Relaxed surfaces of Ca2NbO4 (Pbam)

Miller indices refer to the conventional cell with roughly a = 5.8 Å, b = 9.9 Å, c = 3.2 Å. A slab's termination, or an adsorbate's site, needn't be the most stable one. Unless it was free, the lattice is the bulk crystal's, which may come from another functional.

A (010) slab (16 Ca, 8 Nb and 32 O atoms), relaxed in r2SCAN with the first 28 atoms held:
56
Lattice="6.5521 0 0 3.2761 5.7198 0 0 0 33.0783" pbc="T T F"
O 1.638 0.745 12.309
O 4.914 0.745 12.309
Ca 3.276 2.445 12.431
Ca 6.552 2.445 12.431
O 3.276 4.395 13.685
O 6.552 4.395 13.685
Nb 1.638 0 14.14
Nb 4.914 0 14.14
O 3.276 1.325 14.595
O 6.552 1.325 14.595
Ca 3.276 3.275 15.848
Ca 6.552 3.275 15.848
O 4.914 4.974 15.97
O 8.19 4.974 15.97
O 1.638 2.115 17.108
O 4.914 2.115 17.108
Ca 3.276 0.415 17.23
Ca 6.552 0.415 17.23
O 3.276 4.185 18.484
O 6.552 4.185 18.484
Nb 1.638 2.86 18.939
Nb 4.914 2.86 18.939
O 3.276 1.535 19.393
O 6.552 1.535 19.393
Ca 3.276 5.305 20.647
Ca 6.552 5.305 20.647
O 4.914 3.605 20.769
O 8.19 3.605 20.769
O 1.638 1.876 7.63
O 4.914 1.876 7.63
Ca 3.276 0.477 7.896
Ca 6.552 0.477 7.896
O 3.276 4.25 8.951
O 6.552 4.25 8.951
Nb 4.914 2.9 9.28
Nb 8.19 2.9 9.28
O 3.276 1.598 9.867
O 6.552 1.598 9.867
Ca 3.276 5.283 11.122
Ca 6.552 5.283 11.122
O 4.914 3.595 11.164
O 8.19 3.595 11.164
O 1.638 0.736 21.915
O 4.914 0.736 21.915
Ca 3.276 2.423 21.956
Ca 6.552 2.423 21.956
O 3.276 4.458 23.212
O 6.552 4.458 23.212
Nb 1.638 0.04 23.798
Nb 4.914 0.04 23.798
O 3.276 1.39 24.128
O 6.552 1.39 24.128
Ca 3.276 3.337 25.183
Ca 6.552 3.337 25.183
O 4.914 4.736 25.448
O 8.19 4.736 25.448

A (101) slab (24 Ca, 12 Nb and 48 O atoms), relaxed in r2SCAN with the first 38 atoms held:
84
Lattice="6.5916 0 0 0 9.5979 0 0 0 32.1814" pbc="T T F"
Ca 4.604 6.507 12.331
Nb 1.668 4.799 12.537
Ca 5.323 3.09 12.743
O 2.314 6.63 12.908
O 6.113 0.455 13.196
O 6.296 5.254 13.3
O 3.502 1.831 13.588
Ca 0.494 7.889 13.753
Nb 4.149 0 13.959
Ca 1.213 1.709 14.165
O 4.796 7.767 14.329
O 2.003 4.344 14.617
O 2.186 9.143 14.722
O 5.984 2.968 15.01
Ca 2.975 6.507 15.174
Nb 0.039 4.799 15.38
Ca 3.695 3.09 15.586
O 0.686 6.63 15.75
O 4.485 0.455 16.038
O 4.667 5.254 16.143
O 1.874 1.831 16.431
Ca 5.457 7.889 16.595
Nb 2.521 0 16.801
Ca 6.177 1.709 17.007
O 3.168 7.767 17.172
O 0.375 4.344 17.46
O 0.557 9.143 17.564
O 4.356 2.968 17.852
Ca 1.347 6.507 18.017
Nb 5.003 4.799 18.223
Ca 2.067 3.09 18.429
O 5.649 6.63 18.593
O 2.856 0.455 18.881
O 3.039 5.254 18.986
O 0.246 1.831 19.274
Ca 3.829 7.889 19.438
Nb 0.893 0 19.644
Ca 4.548 1.709 19.85
O 6.554 1.654 8.012
O 2.635 0.339 8.069
Ca 3.432 7.943 8.128
Ca 4.318 1.703 8.411
Nb 0.71 0.076 8.707
O 1.265 7.762 8.671
O 5.14 4.418 9.041
O 5.319 8.909 9.027
O 2.674 3.009 9.42
Ca 6.222 6.515 9.47
Ca 0.4 3.167 9.753
Nb 3.454 4.686 9.853
O 3.891 6.624 10.059
O 1.326 5.278 10.52
O 1.213 0.463 10.588
O 5.143 1.819 10.714
Ca 2.121 7.822 10.958
Nb 5.786 9.573 11.023
Ca 2.893 1.683 11.355
O 6.416 7.746 11.478
O 3.645 4.371 11.845
O 3.855 9.124 11.886
O 1.039 2.984 12.154
O 1.521 7.783 20.028
O 5.297 4.325 20.295
O 5.506 9.17 20.337
O 2.736 2.947 20.704
Ca 6.258 6.482 20.827
Ca 0.44 3.024 21.223
Nb 3.365 4.774 21.158
O 4.009 6.618 21.467
O 1.347 5.262 21.593
O 1.234 0.479 21.661
O 5.261 1.825 22.122
Nb 5.698 9.485 22.329
Ca 2.16 7.966 22.428
Ca 2.93 1.716 22.712
O 6.477 7.807 22.761
O 4.012 9.217 23.14
O 3.833 4.11 23.155
O 1.296 2.964 23.51
Nb 1.851 4.875 23.475
Ca 4.834 6.502 23.77
Ca 5.72 3.144 24.053
O 6.517 5.138 24.113
O 2.598 6.453 24.17

A (011) slab (48 Ca, 24 Nb and 96 O atoms), relaxed in r2SCAN with the first 56 atoms held:
168
Lattice="11.4396 0 0 -5.7198 10.1416 0 0 0 33.2551" pbc="T T F"
O -0.745 4.378 13.711
O 4.974 4.378 13.711
Ca -0.415 9.333 13.75
Ca 5.305 9.333 13.75
O -4.185 8.147 14.155
O 1.535 8.147 14.155
Nb 0 2.646 14.302
Nb 5.72 2.646 14.302
O -1.535 7.286 14.449
O 4.185 7.286 14.449
O 0.745 0.913 14.894
O 6.465 0.913 14.894
Ca 0.415 6.1 14.854
Ca 6.134 6.1 14.854
Ca -2.445 4.792 15.301
Ca 3.275 4.792 15.301
O -2.115 9.978 15.261
O 3.605 9.978 15.261
O 1.325 3.605 15.706
O 7.044 3.605 15.706
Nb -2.86 8.246 15.852
Nb 2.86 8.246 15.852
O -1.325 2.744 15.999
O 4.395 2.744 15.999
Ca 2.445 1.558 16.404
Ca 8.165 1.558 16.404
O -3.605 6.513 16.444
O 2.115 6.513 16.444
O -0.745 5.437 16.811
O 4.974 5.437 16.811
Ca 5.305 0.25 16.851
Ca 11.025 0.25 16.851
O -4.185 9.205 17.256
O 1.535 9.205 17.256
Nb 0 3.704 17.403
Nb 5.72 3.704 17.403
O -1.535 8.344 17.55
O 4.185 8.344 17.55
O 0.745 1.971 17.994
O 6.465 1.971 17.994
Ca 0.415 7.158 17.955
Ca 6.134 7.158 17.955
O 3.605 0.895 18.362
O 9.325 0.895 18.362
Ca -2.445 5.85 18.401
Ca 3.275 5.85 18.401
O 1.325 4.664 18.806
O 7.044 4.664 18.806
Nb -2.86 9.304 18.953
Nb 2.86 9.304 18.953
O -1.325 3.803 19.1
O 4.395 3.803 19.1
Ca 2.445 2.616 19.505
Ca 8.165 2.616 19.505
O -3.605 7.571 19.544
O 2.115 7.571 19.544
Ca -0.453 7.433 7.616
Ca 5.267 7.433 7.616
O -0.642 2.276 7.697
O 5.078 2.276 7.697
O 1.302 6.147 8.3
O 7.022 6.147 8.301
O -1.638 5.216 8.424
O 4.081 5.215 8.424
Nb -0.118 0.725 8.622
Nb 5.602 0.725 8.622
Ca 0.312 4.108 8.63
Ca 6.032 4.108 8.63
O 0.55 9.051 8.79
O 6.27 9.051 8.79
Ca 3.3 2.78 9.061
Ca 9.02 2.78 9.061
O -2.051 7.807 9.156
O 3.669 7.807 9.155
O 1.465 1.567 9.531
O 7.185 1.566 9.531
Nb -2.939 6.117 9.485
Nb 2.781 6.116 9.485
O 4.169 0.727 9.986
O 9.889 0.727 9.986
Ca -3.31 9.453 10.09
Ca 2.41 9.453 10.09
O 2.093 4.369 10.215
O 7.812 4.369 10.215
O -0.72 3.332 10.581
O 5 3.332 10.581
Ca -0.415 8.137 10.742
Ca 5.305 8.137 10.742
O 1.597 7.045 11.029
O 7.317 7.045 11.029
Nb 0.013 1.582 11.172
Nb 5.732 1.582 11.172
O -1.624 6.146 11.343
O 4.096 6.146 11.343
Ca 0.423 5.006 11.754
Ca 6.143 5.006 11.754
O -4.996 9.986 11.75
O 0.724 9.986 11.75
Ca 3.28 3.763 12.161
Ca 9 3.763 12.161
O -2.119 8.889 12.162
O 3.601 8.889 12.162
O 1.297 2.545 12.576
O 7.017 2.545 12.576
Nb -2.853 7.162 12.761
Nb 2.866 7.162 12.761
O 4.441 1.686 12.86
O 10.16 1.686 12.86
Ca 2.457 0.496 13.251
Ca 8.176 0.496 13.251
O 2.1 5.437 13.359
O 7.82 5.437 13.359
O -0.76 6.513 19.896
O 4.96 6.513 19.896
Ca -0.403 1.312 20.004
Ca 5.317 1.312 20.004
O 1.581 0.122 20.395
O 7.3 0.122 20.395
Nb 0.006 4.787 20.494
Nb 5.726 4.787 20.494
O -1.562 9.405 20.679
O 4.157 9.405 20.679
O 0.741 3.06 21.094
O 6.461 3.06 21.094
Ca 0.421 8.187 21.094
Ca 6.14 8.187 21.094
O 3.584 1.964 21.505
O 9.303 1.964 21.505
Ca -2.436 6.944 21.501
Ca 3.283 6.944 21.501
O 1.236 5.803 21.913
O 6.955 5.803 21.913
Nb 2.873 0.226 22.083
Nb 8.592 0.226 22.083
O -1.262 4.905 22.226
O 4.457 4.905 22.226
Ca 2.445 3.812 22.513
Ca 8.165 3.812 22.513
O -3.58 8.617 22.674
O 2.14 8.617 22.675
O -0.767 7.58 23.04
O 4.952 7.58 23.04
Ca -0.45 2.497 23.165
Ca 5.27 2.497 23.165
O 1.309 1.081 23.269
O 7.029 1.081 23.269
O 4.325 0.242 23.724
O 10.044 0.241 23.724
Nb -0.079 5.833 23.77
Nb 5.641 5.833 23.771
O 0.809 4.142 24.1
O 6.529 4.142 24.1
Ca 0.44 9.169 24.194
Ca 6.16 9.169 24.194
O 3.41 2.898 24.465
O 9.13 2.899 24.465
Nb 2.742 1.083 24.633
Nb 8.462 1.083 24.634
Ca -2.547 7.842 24.625
Ca 3.173 7.842 24.625
O 1.222 6.735 24.831
O 6.942 6.734 24.831
O -1.558 5.803 24.955
O 4.162 5.803 24.955
Ca 2.408 4.516 25.64
Ca 8.127 4.517 25.64
O -3.502 9.673 25.558
O 2.218 9.673 25.559

A (111) slab (48 Ca, 24 Nb and 96 O atoms), relaxed in r2SCAN with the first 56 atoms held:
168
Lattice="6.5916 0 0 3.2565 20.0201 0 0 0 30.3989" pbc="T T F"
O 1.021 2.144 12.961
O 3.631 3.575 12.976
O 2.649 12.154 12.961
O 5.259 13.585 12.976
Ca 2.122 7.219 13.154
O 7.741 9.452 13.234
Ca 3.75 17.229 13.154
O 9.369 19.462 13.234
Ca 5.323 2.097 13.549
Ca 6.951 12.107 13.549
O 6.424 6.938 13.672
O 8.052 16.948 13.672
Nb 1.668 3.794 13.837
Nb 5.777 8.799 13.837
Nb 3.296 13.804 13.837
Nb 7.406 18.809 13.837
O 3.502 0.65 14.001
O 5.131 10.66 14.001
Ca 4.604 5.491 14.124
Ca 6.232 15.501 14.124
O 3.814 8.146 14.439
O 5.442 18.156 14.439
Ca 1.213 0.369 14.519
Ca 2.841 10.379 14.519
O 6.296 4.013 14.697
O 2.314 5.444 14.712
O 7.924 14.023 14.697
O 3.943 15.454 14.712
O 5.984 1.337 15.687
O 2.003 2.767 15.702
O 7.612 11.347 15.687
O 3.631 12.777 15.702
Ca 7.085 6.412 15.88
Ca 8.713 16.422 15.88
O 6.113 8.645 15.96
O 7.741 18.655 15.96
Ca 3.695 1.29 16.275
Ca 5.323 11.3 16.275
O 4.796 6.131 16.398
O 6.424 16.141 16.398
Nb 6.631 2.987 16.562
Nb 4.149 7.992 16.562
Nb 8.259 12.997 16.562
Nb 5.777 18.002 16.562
O 3.502 9.852 16.727
O 5.131 19.862 16.727
Ca 2.975 4.683 16.85
Ca 4.604 14.693 16.85
O 2.186 7.339 17.165
Ca 7.805 9.571 17.245
O 3.814 17.349 17.165
Ca 9.433 19.581 17.245
O 4.667 3.206 17.423
O 7.278 4.637 17.437
O 6.296 13.216 17.423
O 8.906 14.647 17.437
O 4.126 3.805 7.601
O 5.754 13.815 7.601
O 6.844 5.114 7.796
Ca 5.09 8.904 7.784
O 8.472 15.124 7.796
Ca 6.718 18.914 7.784
Ca 1.899 3.492 8.011
Ca 3.528 13.502 8.011
O 2.59 0.94 8.137
O 4.218 10.95 8.137
O 2.918 8.573 8.261
O 4.546 18.583 8.262
Nb 5.075 5.187 8.434
Nb 6.703 15.198 8.434
Ca 1.294 7.022 8.633
Ca 2.922 17.031 8.633
O 6.723 2.145 8.663
O 8.351 12.155 8.663
Nb 0.734 0.327 8.853
O 6.952 9.672 8.909
Nb 2.362 10.337 8.853
O 8.58 19.682 8.909
Ca 4.443 1.947 8.963
Ca 6.071 11.957 8.963
O 5.539 7.07 9.186
O 7.167 17.08 9.186
O 2.996 5.692 9.356
O 4.624 15.702 9.356
O 2.605 2.978 10.247
O 4.233 12.988 10.247
O 5.229 4.435 10.278
O 6.857 14.445 10.278
Ca 3.765 7.896 10.443
Ca 5.393 17.906 10.443
O 1.262 0.168 10.752
O 2.89 10.178 10.752
Ca 6.919 2.978 10.869
O 1.462 7.74 10.909
Ca 8.547 12.988 10.869
O 3.09 17.75 10.909
Nb 7.436 9.603 11.047
Nb 9.064 19.613 11.047
Nb 3.215 4.634 11.106
Nb 4.843 14.644 11.106
O 5.171 1.456 11.241
O 6.799 11.466 11.241
Ca 6.218 6.391 11.398
Ca 7.847 16.401 11.398
O 5.519 8.911 11.705
O 7.147 18.921 11.705
Ca 2.921 1.235 11.822
Ca 4.55 11.245 11.822
O 1.294 4.858 11.977
O 3.94 6.245 12.029
O 2.922 14.868 11.977
O 5.568 16.255 12.029
O 4.359 0.536 18.37
O 0.413 1.923 18.422
O 5.987 10.546 18.37
O 2.041 11.933 18.422
Ca 5.377 5.546 18.576
Ca 7.005 15.556 18.576
O 4.408 7.88 18.694
O 6.036 17.89 18.694
Ca 2.08 0.39 19.001
Ca 3.708 10.4 19.001
O 3.128 5.325 19.158
O 4.756 15.335 19.158
Nb 5.083 2.146 19.293
Nb 6.712 12.156 19.293
Nb 2.491 7.187 19.351
Nb 4.119 17.197 19.351
Ca 1.379 3.803 19.53
O 1.873 9.051 19.49
Ca 3.008 13.813 19.53
O 3.502 19.061 19.49
O 7.036 6.613 19.647
O 8.665 16.623 19.647
Ca 6.162 8.895 19.956
Ca 7.79 18.905 19.956
O 3.069 2.345 20.121
O 4.698 12.355 20.121
O 5.693 3.802 20.152
O 7.322 13.813 20.152
O 5.303 1.088 21.043
O 6.931 11.099 21.043
O 4.388 9.721 21.213
O 6.016 19.731 21.213
Ca 3.856 4.834 21.436
Ca 5.484 14.844 21.436
Nb 7.564 6.454 21.546
O 2.975 7.119 21.489
Nb 9.192 16.464 21.546
O 4.603 17.129 21.489
O 1.576 4.636 21.736
O 3.204 14.646 21.736
Ca 2.041 9.769 21.766
Ca 3.67 19.779 21.767
Nb 3.224 1.593 21.965
Nb 4.852 11.603 21.965
O 7.009 8.217 22.138
O 8.637 18.227 22.137
O 5.709 5.841 22.262
O 7.337 15.851 22.262
Ca 6.399 3.289 22.388
Ca 8.027 13.299 22.388
O 1.454 1.667 22.603
Ca 4.837 7.887 22.615
O 3.083 11.677 22.603
Ca 6.465 17.897 22.615
O 4.172 2.976 22.798
O 5.801 12.986 22.798
